Relaxed structures from a DFT study of the reaction Ga(C2H5)3(g) → Ga(C2H5)2* + C2H5* (dissociative adsorption) at the two atoms of one dimer (bare As and bare As) on clean GaAs(001)-β2(2×4)

They can include metastable forms and reference structures, such as a clean host or a free molecule. Learned potentials proposed many of the starting structures, and made any amorphous part.

A slab (As56C6Ga45H39), relaxed in r2SCAN+rVV10 with the first 56 atoms held:
146
Lattice="15.9741 0 0 0 15.9741 0 0 0 27.5" pbc="T T F"
H 0.833 0 6
H 3.16 0 6
H 7.154 0 6
H 8.82 0 6
H 11.147 0 6
H 15.141 0 6
H 3.16 3.994 6
H 4.827 3.994 6
H 7.154 3.994 6
H 11.147 3.994 6
H 12.814 3.994 6
H 15.141 3.994 6
H 0.833 7.987 6
H 3.16 7.987 6
H 7.154 7.987 6
H 8.82 7.987 6
H 11.147 7.987 6
H 15.141 7.987 6
H 3.16 11.981 6
H 4.827 11.981 6
H 7.154 11.981 6
H 11.147 11.981 6
H 12.814 11.981 6
H 15.141 11.981 6
As 1.997 0 6.994
As 5.99 0 6.994
As 9.984 0 6.994
As 13.977 0 6.994
As 1.997 3.994 6.994
As 5.99 3.994 6.994
As 9.984 3.994 6.994
As 13.977 3.994 6.994
As 1.997 7.987 6.994
As 5.99 7.987 6.994
As 9.984 7.987 6.994
As 13.977 7.987 6.994
As 1.997 11.981 6.994
As 5.99 11.981 6.994
As 9.984 11.981 6.994
As 13.977 11.981 6.994
Ga 1.997 1.997 8.406
Ga 5.99 1.997 8.406
Ga 9.984 1.997 8.406
Ga 13.977 1.997 8.406
Ga 1.997 5.99 8.406
Ga 5.99 5.99 8.406
Ga 9.984 5.99 8.406
Ga 13.977 5.99 8.406
Ga 1.997 9.984 8.406
Ga 5.99 9.984 8.406
Ga 9.984 9.984 8.406
Ga 13.977 9.984 8.406
Ga 1.997 13.977 8.406
Ga 5.99 13.977 8.406
Ga 9.984 13.977 8.406
Ga 13.977 13.977 8.406
As 4.014 2.003 9.808
As 11.972 1.961 9.76
As 0.047 2.074 9.759
As 8.004 2.074 9.805
As 8.004 5.914 9.808
As 4.014 5.978 9.808
As 4.016 9.996 9.811
As 11.971 9.951 9.763
As 0.047 10.064 9.759
As 8.004 10.066 9.807
As 8.004 13.898 9.809
As 4.016 13.965 9.812
As 15.955 5.95 9.896
As 12.048 5.992 9.903
As 15.956 13.939 9.897
As 12.047 13.98 9.905
Ga 8.054 -0.001 11.083
Ga 8.051 7.992 11.08
Ga 12.33 0.074 11.235
Ga 15.788 0.103 11.162
Ga 4.076 7.985 11.155
Ga 12.335 8.06 11.23
Ga 15.784 8.09 11.158
Ga 4.081 15.971 11.16
Ga 12.208 3.889 11.265
Ga 15.92 3.919 11.349
Ga 4.097 3.99 11.281
Ga 8.047 3.993 11.344
Ga 12.207 11.879 11.272
Ga 4.104 11.981 11.295
Ga 15.921 11.909 11.35
Ga 8.047 11.98 11.352
As 10.149 0.003 12.429
As 1.946 7.994 12.443
As 10.153 7.99 12.424
As 1.952 0.008 12.452
As 6.082 7.986 12.474
As 6.086 15.964 12.477
As 14.08 0.733 12.816
As 14.036 3.272 12.812
As 2.09 3.984 12.758
As 6.056 3.989 12.835
As 10.091 3.984 12.754
As 14.079 8.722 12.817
As 14.037 11.261 12.815
As 2.09 11.977 12.763
As 10.082 11.99 12.772
As 6.065 11.984 12.859
Ga 2.681 1.847 13.824
Ga 9.469 1.858 13.807
Ga 2.666 6.135 13.795
Ga 9.48 6.12 13.789
Ga 2.669 9.834 13.816
Ga 9.511 9.849 13.812
Ga 2.674 14.127 13.81
Ga 9.47 14.132 13.83
Ga 6.073 1.796 14.101
Ga 6.065 6.178 14.099
Ga 6.028 9.783 14.109
Ga 6.081 14.18 14.133
As 8.008 9.162 15.538
As 4.133 1.249 15.616
As 8.024 1.293 15.609
As 4.112 6.717 15.598
As 8.032 6.669 15.602
As 4.103 9.227 15.62
As 4.121 14.712 15.614
As 8.03 14.763 15.629
H 10.458 11.378 16.015
H 7.155 12.181 16.441
C 10.522 11.818 17.018
H 9.923 12.734 16.996
H 5.833 11.303 17.196
H 11.567 12.112 17.162
C 6.815 11.747 17.392
H 6.021 7.904 17.752
Ga 8.106 10.326 17.953
H 10.64 9.945 18.104
C 10.021 10.848 18.083
H 6.028 13.648 18.163
C 6.703 12.838 18.459
H 7.674 13.294 18.673
C 6.075 8.312 18.768
H 5.328 9.108 18.825
H 8.206 8.01 19.025
C 7.476 8.824 19.084
H 10.134 11.304 19.075
H 5.753 7.512 19.443
H 6.322 12.432 19.399
H 7.52 9.182 20.12

A slab (As56C6Ga45H39), relaxed in r2SCAN+rVV10 with the first 56 atoms held:
146
Lattice="15.9741 0 0 0 15.9741 0 0 0 27.5" pbc="T T F"
H 0.833 0 6
H 3.16 0 6
H 7.154 0 6
H 8.82 0 6
H 11.147 0 6
H 15.141 0 6
H 3.16 3.994 6
H 4.827 3.994 6
H 7.154 3.994 6
H 11.147 3.994 6
H 12.814 3.994 6
H 15.141 3.994 6
H 0.833 7.987 6
H 3.16 7.987 6
H 7.154 7.987 6
H 8.82 7.987 6
H 11.147 7.987 6
H 15.141 7.987 6
H 3.16 11.981 6
H 4.827 11.981 6
H 7.154 11.981 6
H 11.147 11.981 6
H 12.814 11.981 6
H 15.141 11.981 6
As 1.997 0 6.994
As 5.99 0 6.994
As 9.984 0 6.994
As 13.977 0 6.994
As 1.997 3.994 6.994
As 5.99 3.994 6.994
As 9.984 3.994 6.994
As 13.977 3.994 6.994
As 1.997 7.987 6.994
As 5.99 7.987 6.994
As 9.984 7.987 6.994
As 13.977 7.987 6.994
As 1.997 11.981 6.994
As 5.99 11.981 6.994
As 9.984 11.981 6.994
As 13.977 11.981 6.994
Ga 1.997 1.997 8.406
Ga 5.99 1.997 8.406
Ga 9.984 1.997 8.406
Ga 13.977 1.997 8.406
Ga 1.997 5.99 8.406
Ga 5.99 5.99 8.406
Ga 9.984 5.99 8.406
Ga 13.977 5.99 8.406
Ga 1.997 9.984 8.406
Ga 5.99 9.984 8.406
Ga 9.984 9.984 8.406
Ga 13.977 9.984 8.406
Ga 1.997 13.977 8.406
Ga 5.99 13.977 8.406
Ga 9.984 13.977 8.406
Ga 13.977 13.977 8.406
As 4.013 2 9.807
As 11.973 1.96 9.758
As 0.047 2.074 9.759
As 8.003 2.075 9.803
As 8.004 5.921 9.809
As 4.013 5.978 9.805
As 4.015 9.996 9.811
As 11.972 9.954 9.765
As 0.047 10.063 9.761
As 8.005 10.069 9.808
As 8.004 13.895 9.81
As 4.015 13.963 9.813
As 12.049 5.993 9.899
As 15.956 5.951 9.895
As 15.955 13.938 9.899
As 12.048 13.979 9.908
Ga 8.053 -0.001 11.078
Ga 8.058 7.998 11.085
Ga 12.332 0.075 11.234
Ga 15.787 0.104 11.164
Ga 4.074 7.984 11.152
Ga 12.335 8.059 11.228
Ga 15.785 8.089 11.161
Ga 4.079 15.969 11.162
Ga 12.21 3.89 11.258
Ga 15.921 3.921 11.348
Ga 4.093 3.988 11.276
Ga 8.048 3.995 11.338
Ga 12.201 11.88 11.281
Ga 4.103 11.98 11.296
Ga 15.919 11.907 11.353
Ga 8.053 11.98 11.359
As 10.148 0.006 12.424
As 1.948 7.992 12.446
As 10.16 7.996 12.421
As 1.952 0.006 12.455
As 6.078 7.983 12.469
As 6.087 15.966 12.475
As 10.097 3.983 12.742
As 14.079 0.741 12.818
As 14.036 3.28 12.809
As 2.091 3.985 12.759
As 6.052 3.987 12.823
As 14.077 8.714 12.82
As 14.036 11.252 12.82
As 2.089 11.977 12.767
As 10.08 11.991 12.784
As 6.065 11.985 12.862
Ga 2.682 1.848 13.822
Ga 9.469 1.864 13.798
Ga 2.668 6.133 13.802
Ga 9.486 6.118 13.769
Ga 2.658 9.832 13.826
Ga 2.679 14.126 13.812
Ga 9.47 14.142 13.83
Ga 9.554 9.845 13.852
Ga 6.072 1.802 14.094
Ga 6.057 6.17 14.088
Ga 5.995 9.78 14.1
Ga 6.092 14.186 14.134
H 11.197 9.542 15.276
As 7.97 9.133 15.503
As 4.136 1.255 15.613
As 8.023 1.312 15.599
As 8.027 6.648 15.575
As 4.115 6.718 15.604
As 4.09 9.228 15.632
As 4.129 14.721 15.613
As 8.042 14.781 15.637
H 11.242 11.208 15.916
H 12.618 10.116 16.076
C 11.526 10.173 16.132
H 8.618 12.149 16.494
H 6.247 11.41 17.052
C 10.936 9.663 17.438
C 8.339 11.837 17.51
H 11.183 8.607 17.577
H 6.522 13.069 17.585
C 6.841 12.031 17.732
Ga 8.983 9.967 17.778
H 6.434 7.973 17.875
H 8.909 12.495 18.177
H 11.428 10.195 18.263
H 6.551 11.748 18.746
C 6.598 8.48 18.832
H 6.008 9.398 18.805
H 8.639 7.815 19.099
C 8.083 8.757 19.071
H 6.167 7.836 19.605
H 8.215 9.21 20.061

A slab (As56C6Ga45H39), relaxed in r2SCAN+rVV10 with the first 56 atoms held:
146
Lattice="15.9741 0 0 0 15.9741 0 0 0 27.5" pbc="T T F"
H 0.833 0 6
H 3.16 0 6
H 7.154 0 6
H 8.82 0 6
H 11.147 0 6
H 15.141 0 6
H 3.16 3.994 6
H 4.827 3.994 6
H 7.154 3.994 6
H 11.147 3.994 6
H 12.814 3.994 6
H 15.141 3.994 6
H 0.833 7.987 6
H 3.16 7.987 6
H 7.154 7.987 6
H 8.82 7.987 6
H 11.147 7.987 6
H 15.141 7.987 6
H 3.16 11.981 6
H 4.827 11.981 6
H 7.154 11.981 6
H 11.147 11.981 6
H 12.814 11.981 6
H 15.141 11.981 6
As 1.997 0 6.994
As 5.99 0 6.994
As 9.984 0 6.994
As 13.977 0 6.994
As 1.997 3.994 6.994
As 5.99 3.994 6.994
As 9.984 3.994 6.994
As 13.977 3.994 6.994
As 1.997 7.987 6.994
As 5.99 7.987 6.994
As 9.984 7.987 6.994
As 13.977 7.987 6.994
As 1.997 11.981 6.994
As 5.99 11.981 6.994
As 9.984 11.981 6.994
As 13.977 11.981 6.994
Ga 1.997 1.997 8.406
Ga 5.99 1.997 8.406
Ga 9.984 1.997 8.406
Ga 13.977 1.997 8.406
Ga 1.997 5.99 8.406
Ga 5.99 5.99 8.406
Ga 9.984 5.99 8.406
Ga 13.977 5.99 8.406
Ga 1.997 9.984 8.406
Ga 5.99 9.984 8.406
Ga 9.984 9.984 8.406
Ga 13.977 9.984 8.406
Ga 1.997 13.977 8.406
Ga 5.99 13.977 8.406
Ga 9.984 13.977 8.406
Ga 13.977 13.977 8.406
As 4.014 2.003 9.807
As 11.971 1.962 9.761
As 0.047 2.074 9.759
As 8.004 2.074 9.805
As 8.004 5.913 9.808
As 4.013 5.978 9.806
As 4.015 9.996 9.81
As 11.971 9.951 9.763
As 0.047 10.064 9.76
As 8.005 10.067 9.807
As 8.004 13.897 9.81
As 4.015 13.965 9.811
As 12.048 5.991 9.903
As 15.956 5.951 9.896
As 15.956 13.938 9.897
As 12.047 13.981 9.906
Ga 8.054 -0.001 11.084
Ga 8.053 7.992 11.078
Ga 12.329 0.075 11.237
Ga 15.787 0.103 11.163
Ga 4.072 7.985 11.152
Ga 12.337 8.059 11.229
Ga 15.786 8.091 11.16
Ga 4.078 15.972 11.16
Ga 12.206 3.889 11.268
Ga 15.919 3.919 11.348
Ga 4.095 3.99 11.28
Ga 8.048 3.992 11.344
Ga 12.207 11.88 11.271
Ga 4.102 11.981 11.292
Ga 15.922 11.908 11.352
Ga 8.053 11.98 11.355
As 10.148 0.003 12.433
As 1.948 7.996 12.449
As 10.154 7.988 12.422
As 1.951 0.007 12.453
As 6.079 7.983 12.466
As 6.084 15.968 12.474
As 14.079 0.735 12.818
As 14.037 3.272 12.812
As 2.088 3.985 12.757
As 6.055 3.989 12.831
As 10.088 3.984 12.761
As 14.079 8.722 12.817
As 14.037 11.26 12.815
As 2.092 11.977 12.767
As 10.09 11.991 12.778
As 6.064 11.986 12.854
Ga 2.678 1.849 13.822
Ga 9.463 1.856 13.812
Ga 2.664 6.134 13.799
Ga 9.475 6.123 13.792
Ga 2.667 9.835 13.828
Ga 9.515 9.85 13.807
Ga 2.675 14.128 13.813
Ga 9.473 14.131 13.838
Ga 6.069 1.799 14.1
Ga 6.062 6.178 14.092
Ga 6.019 9.783 14.094
Ga 6.08 14.184 14.129
As 7.998 9.169 15.521
As 4.129 1.256 15.613
As 8.016 1.289 15.612
As 4.116 6.717 15.597
As 8.02 6.679 15.6
As 4.11 9.225 15.627
As 4.122 14.721 15.616
As 8.025 14.76 15.631
H 9.136 12.161 16.224
H 6.159 11.684 16.478
H 10.602 11.266 16.602
C 9.706 11.714 17.051
C 6.145 11.94 17.547
H 6.717 12.866 17.648
H 10.675 13.613 17.594
H 5.105 12.171 17.801
Ga 8.577 10.286 17.881
H 10.213 8.319 18.097
C 10.099 12.802 18.053
H 6.091 9.934 18.37
C 6.733 10.821 18.402
H 9.217 13.26 18.51
C 9.48 8.763 18.778
H 10.707 12.395 18.864
H 8.748 7.98 18.997
H 6.754 11.13 19.453
H 10.947 9.959 19.87
C 10.175 9.212 20.069
H 10.659 8.38 20.588
H 9.469 9.66 20.773
